Relaxed point defects in HgCdCa2Mo4O16 (P-4)

Each is one defect in a periodic cell, named by the atoms that it adds and removes. Nearby atoms may have rearranged, and its site needn't be the most stable one. Unless it was free, the lattice is the bulk crystal's, which may come from another functional.

One interstitial H atom (Ca16Cd8HHg8Mo32O128, charge +1), loosely relaxed in r2SCAN+rVV10:
193
Lattice="-10.3787 -10.3787 0 10.3787 -10.3787 0 0 -10.3787 11.2512" pbc="T T T"
Mo 0.003 -20.746 0.008
Mo 5.189 -15.571 0.009
Cd -7.783 -12.972 0.005
Cd -2.601 -12.981 0.006
Cd 2.602 -12.989 0.03
Cd 7.791 -12.973 0.015
Mo -0.015 -10.381 0.03
Mo 5.204 -10.378 0.033
Cd -2.592 -7.778 0.004
Cd 2.585 -7.778 0.03
Cd 7.78 -7.779 0.001
Mo -0.001 -5.184 0.015
O -4.372 -16.828 0.95
O -0.823 -19.501 0.971
O 0.822 -16.794 0.963
O -6.019 -14.353 0.96
O -0.827 -14.321 0.969
O 4.369 -14.335 0.992
O -9.54 -11.596 0.986
O -4.357 -11.629 0.964
O 0.825 -11.612 0.992
O 6.036 -11.612 0.999
O -6.019 -9.152 0.973
O -0.838 -9.132 0.991
O 4.373 -9.145 1.001
O -4.365 -6.436 0.973
O 0.824 -6.424 0.987
O -0.817 -3.938 0.984
O 1.79 -19.449 1.806
O -1.785 -16.831 1.812
O 3.405 -16.844 1.83
O -3.412 -14.301 1.809
O 1.785 -14.279 1.806
O 6.981 -14.3 1.829
O -6.966 -11.67 1.797
O -1.767 -11.641 1.808
O 3.411 -11.648 1.841
O 8.61 -11.637 1.829
O -3.408 -9.109 1.813
O 1.781 -9.106 1.831
O 6.984 -9.107 1.831
O 3.407 -6.469 1.815
O -1.785 -6.448 1.831
O 1.79 -3.91 1.829
Mo -7.765 -10.365 2.716
Ca -5.185 -18.161 2.814
Ca -0.002 -18.142 2.782
Mo -2.597 -15.563 2.762
Mo 2.595 -15.554 2.752
Ca -10.361 -12.954 2.806
Ca -5.187 -12.985 2.781
Ca 0.008 -12.969 2.807
Ca 5.196 -12.972 2.814
Mo -2.58 -10.373 2.755
Mo 2.597 -10.374 2.782
Mo 7.799 -10.372 2.781
Ca -5.188 -7.789 2.788
Ca 0.002 -7.772 2.816
Mo -2.591 -5.184 2.788
Mo 2.603 -5.189 2.763
O 1.373 -21.482 3.743
O 3.857 -19.981 3.713
O -3.835 -16.365 3.743
O 1.347 -16.338 3.73
O -6.534 -14.775 3.745
O -1.357 -14.755 3.745
O -3.818 -11.194 3.732
O -1.329 -19.944 3.759
O 6.537 -16.37 3.763
O 3.838 -14.79 3.762
O 9.035 -14.758 3.763
O 1.356 -11.172 3.766
O 6.563 -11.174 3.767
O -1.353 -9.574 3.754
O 3.838 -9.576 3.767
O 1.354 -5.958 3.763
O 6.539 -13.755 4.647
O -3.861 -8.567 4.642
O -1.316 -22.565 4.655
O -3.832 -18.941 4.659
O 1.376 -18.837 4.691
O -6.527 -17.373 4.659
O -1.324 -17.369 4.654
O 3.833 -17.42 4.705
O -3.851 -13.758 4.651
O -9.024 -13.679 4.684
O 1.351 -13.748 4.657
O -6.496 -12.218 4.651
O -1.328 -12.193 4.658
O 3.867 -12.2 4.669
O 1.334 -8.553 4.661
O -1.347 -6.986 4.662
Hg 0.014 -25.932 5.638
Mo -2.58 -23.355 5.626
Hg -5.186 -20.751 5.637
Hg -0.05 -20.761 5.635
Mo -7.786 -18.152 5.64
Mo -2.577 -18.157 5.637
Mo 7.765 -18.147 5.627
Hg -5.187 -15.568 5.633
Hg -0.031 -15.524 5.613
Hg 5.197 -15.545 5.639
Mo -2.588 -12.982 5.627
Mo 2.608 -12.98 5.647
Hg -5.076 -10.422 5.593
Hg 0.001 -10.375 5.637
Mo 2.619 -23.308 5.655
Mo 2.581 -18.11 5.707
H 2.733 -20.527 6.282
O 1.892 -21.896 6.547
O 3.309 -19.719 6.511
O -1.796 -24.607 6.615
O -3.356 -22.104 6.613
O -7.004 -19.412 6.618
O -1.78 -19.412 6.623
O -8.574 -16.887 6.614
O -3.364 -16.9 6.61
O 6.932 -16.918 6.616
O 1.783 -16.806 6.573
O 3.393 -14.257 6.617
O -7.01 -14.213 6.617
O -1.81 -14.238 6.613
O -3.368 -11.727 6.619
O 1.824 -11.719 6.619
O -1.854 -9.03 6.611
O 4.215 -17.183 7.415
O 0.833 -24.512 7.491
O -0.767 -22.087 7.549
O 4.375 -22.139 7.522
O -4.382 -19.402 7.506
O 0.881 -19.335 7.478
O -5.987 -16.915 7.513
O -0.787 -16.908 7.524
O 9.559 -16.918 7.5
O -4.391 -14.225 7.521
O 0.805 -14.204 7.519
O 5.984 -14.243 7.515
O -0.793 -11.725 7.518
O 4.399 -11.745 7.51
O 0.783 -9.021 7.505
O 5.935 -19.486 7.554
Ca 7.777 -15.577 8.448
Mo -0.014 -28.535 8.488
Ca 2.593 -25.943 8.461
Mo -5.186 -23.365 8.495
Mo 5.191 -23.365 8.51
Mo -0.005 -23.346 8.531
Ca -7.782 -20.752 8.459
Ca -2.599 -20.756 8.464
Ca 7.791 -20.769 8.476
Mo -5.186 -18.161 8.491
Mo 0.011 -18.154 8.494
Mo 5.157 -18.231 8.517
Ca -2.591 -15.565 8.469
Ca 2.588 -15.553 8.473
Mo 0.005 -12.965 8.505
Ca 2.584 -20.806 8.625
O 1.254 -27.723 9.437
O -1.285 -24.18 9.442
O -3.913 -22.554 9.435
O -6.451 -18.972 9.444
O -1.251 -18.986 9.434
O 9.098 -18.97 9.439
O -3.918 -17.352 9.444
O 1.274 -17.341 9.446
O 6.417 -17.339 9.396
O 3.92 -24.176 9.459
O 1.266 -22.541 9.49
O 6.457 -22.539 9.454
O 3.913 -19.041 9.501
O -1.263 -13.782 9.452
O 3.925 -13.794 9.452
O 1.275 -12.156 9.455
O 3.95 -16.421 10.244
O -1.262 -26.775 10.285
O -3.949 -25.136 10.283
O 1.221 -25.116 10.265
O -6.42 -21.586 10.275
O -1.244 -21.59 10.301
O 3.963 -21.615 10.338
O -9.14 -19.925 10.281
O -3.941 -19.936 10.286
O 1.225 -19.919 10.316
O 6.434 -19.918 10.305
O -6.438 -16.393 10.296
O -1.239 -16.395 10.298
O -3.948 -14.742 10.295
O 1.246 -14.742 10.299
O -1.239 -11.202 10.298
Cd 2.595 -28.533 11.247
Mo -0.014 -25.942 11.243
Mo -5.184 -20.764 11.25
Mo 5.181 -15.588 11.233

One interstitial H atom (Ca8Cd4HHg4Mo16O64, charge +1), loosely relaxed in HSE06:
97
Lattice="10.3787 0 0 0 10.3787 0 0 0 11.2512" pbc="T T T"
Mo 10.365 0.014 0.023
Cd 2.58 2.614 0.006
Cd 2.61 7.774 0.019
Cd 7.783 7.771 0.006
Mo 5.209 10.367 0.019
O 5.992 3.91 0.906
O 0.807 4.001 0.948
O 9.574 6.447 0.94
O 4.382 1.193 0.992
O 9.552 1.26 0.963
O 4.382 6.366 0.959
O 6.031 9.132 0.962
O 0.826 9.202 1
O 1.808 1.326 1.817
O 6.994 1.26 1.837
O 3.387 3.904 1.816
O 8.577 3.952 1.843
O 6.99 6.435 1.825
O 1.816 6.506 1.8
O 3.4 9.093 1.824
O 8.611 9.141 1.833
Mo 2.618 0.03 2.713
Mo 2.606 5.213 2.71
Mo 7.814 0.016 2.772
Ca 0.002 2.635 2.777
Ca 5.194 2.592 2.782
Mo 7.787 5.202 2.789
Ca 0.032 7.812 2.794
Ca 5.198 7.77 2.774
O 3.852 0.769 3.708
O 9.05 0.81 3.748
O 6.539 4.402 3.742
O 1.355 4.495 3.699
O 3.843 5.938 3.718
O 9.031 6.011 3.744
O 6.59 9.578 3.74
O 1.385 9.703 3.736
O 6.541 1.821 4.649
O 6.557 7.01 4.633
O 1.392 1.986 4.698
O 3.82 3.335 4.72
O 9.034 3.396 4.665
O 1.382 7.123 4.698
O 3.893 8.509 4.675
O 9.082 8.563 4.67
Mo 7.78 2.611 5.615
Hg 5.204 5.228 5.621
Hg 10.363 5.247 5.603
Mo 7.814 7.769 5.599
Hg 5.312 10.339 5.587
Hg 10.323 10.372 5.637
Mo 2.583 2.669 5.716
Mo 2.635 7.834 5.672
H 2.728 0.251 6.273
O 3.297 1.05 6.502
O 1.92 9.25 6.535
O 8.542 1.359 6.592
O 6.955 3.828 6.582
O 1.789 3.978 6.551
O 3.373 6.529 6.6
O 8.571 6.522 6.579
O 7.049 9.002 6.591
O 4.224 3.559 7.407
O 0.85 1.438 7.459
O 9.582 3.844 7.519
O 5.959 6.496 7.522
O 0.834 6.656 7.497
O 4.399 8.967 7.523
O 5.921 1.258 7.551
O 9.639 9.048 7.571
Ca 7.776 5.177 8.442
Mo 5.15 2.512 8.494
Mo 10.373 2.606 8.475
Ca 2.587 5.21 8.465
Mo 5.193 7.749 8.499
Mo 0.009 7.797 8.542
Ca 7.788 10.358 8.473
Ca 2.586 10.33 8.626
O 9.122 1.777 9.395
O 1.247 3.409 9.413
O 6.4 3.399 9.35
O 3.93 6.964 9.448
O 9.106 6.96 9.416
O 6.459 8.561 9.415
O 3.92 1.727 9.485
O 1.268 8.591 9.498
O 3.951 4.35 10.236
O 1.201 6.009 10.246
O 1.207 0.835 10.304
O 6.43 0.822 10.307
O 9.111 4.361 10.302
O 6.421 5.983 10.286
O 3.983 9.53 10.323
O 9.145 9.55 10.321
Cd 7.782 2.599 11.24
Mo 5.183 5.155 11.216
Mo 10.355 5.205 11.225

One interstitial H atom (Ca8Cd4HHg4Mo16O64, atomic moments summing to 0.8 μB), loosely relaxed in HSE06:
97
Lattice="10.3787 0 0 0 10.3787 0 0 0 11.2512" pbc="T T T"
Mo 10.367 0.012 0.017
Cd 2.583 2.612 0.01
Cd 2.606 7.772 0.021
Cd 7.788 7.771 0.006
Mo 5.204 10.369 0.021
O 6.001 3.921 0.916
O 9.58 6.449 0.946
O 4.377 1.199 0.992
O 9.552 1.258 0.955
O 0.811 3.995 0.965
O 4.387 6.375 0.955
O 6.032 9.132 0.957
O 0.822 9.194 0.995
O 1.791 1.312 1.798
O 6.976 1.258 1.802
O 3.41 3.912 1.785
O 8.591 3.948 1.824
O 6.993 6.438 1.814
O 1.8 6.485 1.797
O 3.421 9.099 1.802
O 8.611 9.132 1.812
Mo 2.616 0.025 2.696
Mo 7.798 0.01 2.74
Mo 2.61 5.198 2.704
Ca 5.188 2.6 2.796
Ca 10.376 2.625 2.784
Mo 7.795 5.198 2.774
Ca 0.03 7.809 2.808
Ca 5.201 7.764 2.788
O 3.829 0.789 3.695
O 9.021 0.818 3.703
O 1.384 4.436 3.692
O 6.553 4.391 3.713
O 3.843 5.955 3.687
O 9.042 6.003 3.725
O 6.572 9.576 3.706
O 1.397 9.661 3.703
O 6.575 7.001 4.632
O 6.533 1.813 4.65
O 1.339 1.923 4.708
O 3.811 3.378 4.696
O 9.028 3.393 4.659
O 1.384 7.081 4.685
O 3.895 8.524 4.673
O 9.059 8.572 4.658
Hg 10.343 0.029 5.626
Mo 7.779 2.607 5.618
Hg 5.176 5.183 5.635
Hg 10.372 5.236 5.608
Mo 7.813 7.77 5.611
Hg 5.314 10.334 5.584
Mo 2.557 2.674 5.685
Mo 2.634 7.82 5.662
H 2.753 0.284 6.223
O 3.299 1.076 6.49
O 8.537 1.36 6.604
O 6.971 3.823 6.599
O 1.758 3.954 6.58
O 3.378 6.547 6.624
O 8.585 6.529 6.592
O 7.037 9.006 6.6
O 1.913 9.194 6.558
O 4.232 3.603 7.449
O 0.858 1.424 7.531
O 5.971 6.513 7.542
O 0.829 6.642 7.529
O 5.912 1.292 7.566
O 9.582 3.829 7.55
O 4.411 8.99 7.551
O 9.631 9.042 7.577
Ca 7.785 5.181 8.439
Mo 5.15 2.535 8.52
Mo 0.004 2.608 8.515
Ca 2.591 5.206 8.461
Mo 0.003 7.798 8.548
Mo 5.199 7.759 8.512
Ca 7.787 10.365 8.466
Ca 2.582 10.329 8.608
O 9.125 1.771 9.431
O 6.415 3.406 9.382
O 9.104 6.96 9.432
O 6.466 8.57 9.434
O 3.914 1.733 9.493
O 1.246 3.427 9.464
O 3.936 6.965 9.464
O 1.262 8.599 9.508
O 3.966 4.349 10.235
O 1.217 0.831 10.307
O 6.419 0.819 10.3
O 9.117 4.371 10.311
O 1.211 6.011 10.266
O 6.43 5.986 10.291
O 3.977 9.537 10.325
O 9.145 9.553 10.314
Cd 7.781 2.602 11.241
Mo 5.19 5.16 11.22
Mo 10.365 5.202 11.239

One interstitial H atom (Ca8Cd4HHg4Mo16O64, charge -1), loosely relaxed in HSE06:
97
Lattice="10.3787 0 0 0 10.3787 0 0 0 11.2512" pbc="T T T"
Cd 7.786 7.771 0.001
Mo 5.181 10.375 -0.001
O 4.341 1.235 0.935
O 9.552 1.219 0.929
O 5.998 3.955 0.934
O 4.364 6.415 0.939
O 6.029 9.138 0.926
O 0.823 9.154 0.939
O 0.809 4 0.964
O 9.558 6.374 0.969
O 6.911 1.25 1.705
O 3.474 9.129 1.716
O 1.775 1.298 1.758
O 3.407 3.939 1.793
O 8.572 3.868 1.768
O 6.963 6.436 1.782
O 1.787 6.502 1.8
O 8.601 9.086 1.755
Mo 2.652 0.028 2.642
Mo 7.734 10.358 2.641
Mo 2.588 5.217 2.706
Mo 7.782 5.154 2.689
Ca 5.205 2.585 2.77
Ca 10.346 2.601 2.752
Ca 0.005 7.8 2.798
Ca 5.182 7.781 2.777
O 8.914 0.808 3.582
O 1.47 9.588 3.587
O 6.515 9.582 3.647
O 3.855 0.81 3.665
O 1.379 4.434 3.693
O 6.577 4.367 3.684
O 9.02 5.9 3.661
O 3.804 5.997 3.693
O 1.45 1.951 4.559
O 8.884 8.394 4.558
O 6.504 1.811 4.659
O 9.075 3.335 4.687
O 3.946 3.417 4.693
O 1.311 7.023 4.692
O 6.437 6.959 4.658
O 3.871 8.557 4.667
H 0.897 1.183 4.989
Mo 7.747 2.624 5.62
Hg 5.215 5.21 5.627
Hg 10.356 5.193 5.617
Mo 2.636 7.736 5.63
Mo 7.711 7.71 5.629
Hg 5.208 10.353 5.559
Mo 2.699 2.696 5.68
Hg 10.227 10.163 5.739
O 3.347 1.33 6.548
O 1.845 3.917 6.592
O 6.959 3.898 6.564
O 3.413 6.455 6.573
O 8.533 6.455 6.562
O 7.013 9.049 6.553
O 8.419 1.463 6.705
O 1.94 8.887 6.711
O 5.889 1.326 7.548
O 4.328 3.755 7.482
O 6.015 6.582 7.524
O 4.451 9.025 7.548
O 0.85 1.499 7.61
O 9.596 3.863 7.559
O 0.773 6.499 7.584
O 9.515 8.861 7.645
Ca 7.777 5.166 8.441
Ca 2.569 10.368 8.443
Ca 7.773 10.37 8.448
Mo 5.146 2.573 8.505
Ca 2.598 5.208 8.468
Mo 5.212 7.792 8.512
Mo 10.364 2.646 8.568
Mo 0.008 7.702 8.601
O 3.866 1.79 9.432
O 9.099 1.765 9.45
O 6.422 3.398 9.405
O 3.938 6.978 9.43
O 6.484 8.583 9.444
O 1.242 3.476 9.517
O 9.122 6.879 9.538
O 1.267 8.594 9.475
O 1.219 0.818 10.27
O 6.373 0.817 10.253
O 9.128 4.332 10.289
O 3.959 4.371 10.264
O 1.227 6.042 10.29
O 6.41 5.993 10.271
O 9.144 9.541 10.278
O 3.979 9.564 10.261
Cd 2.574 2.604 11.245
Cd 7.768 2.571 11.215
Mo 5.181 5.186 11.233
Mo 10.365 5.186 11.216
Cd 2.6 7.796 11.243
Mo 10.373 10.37 11.227
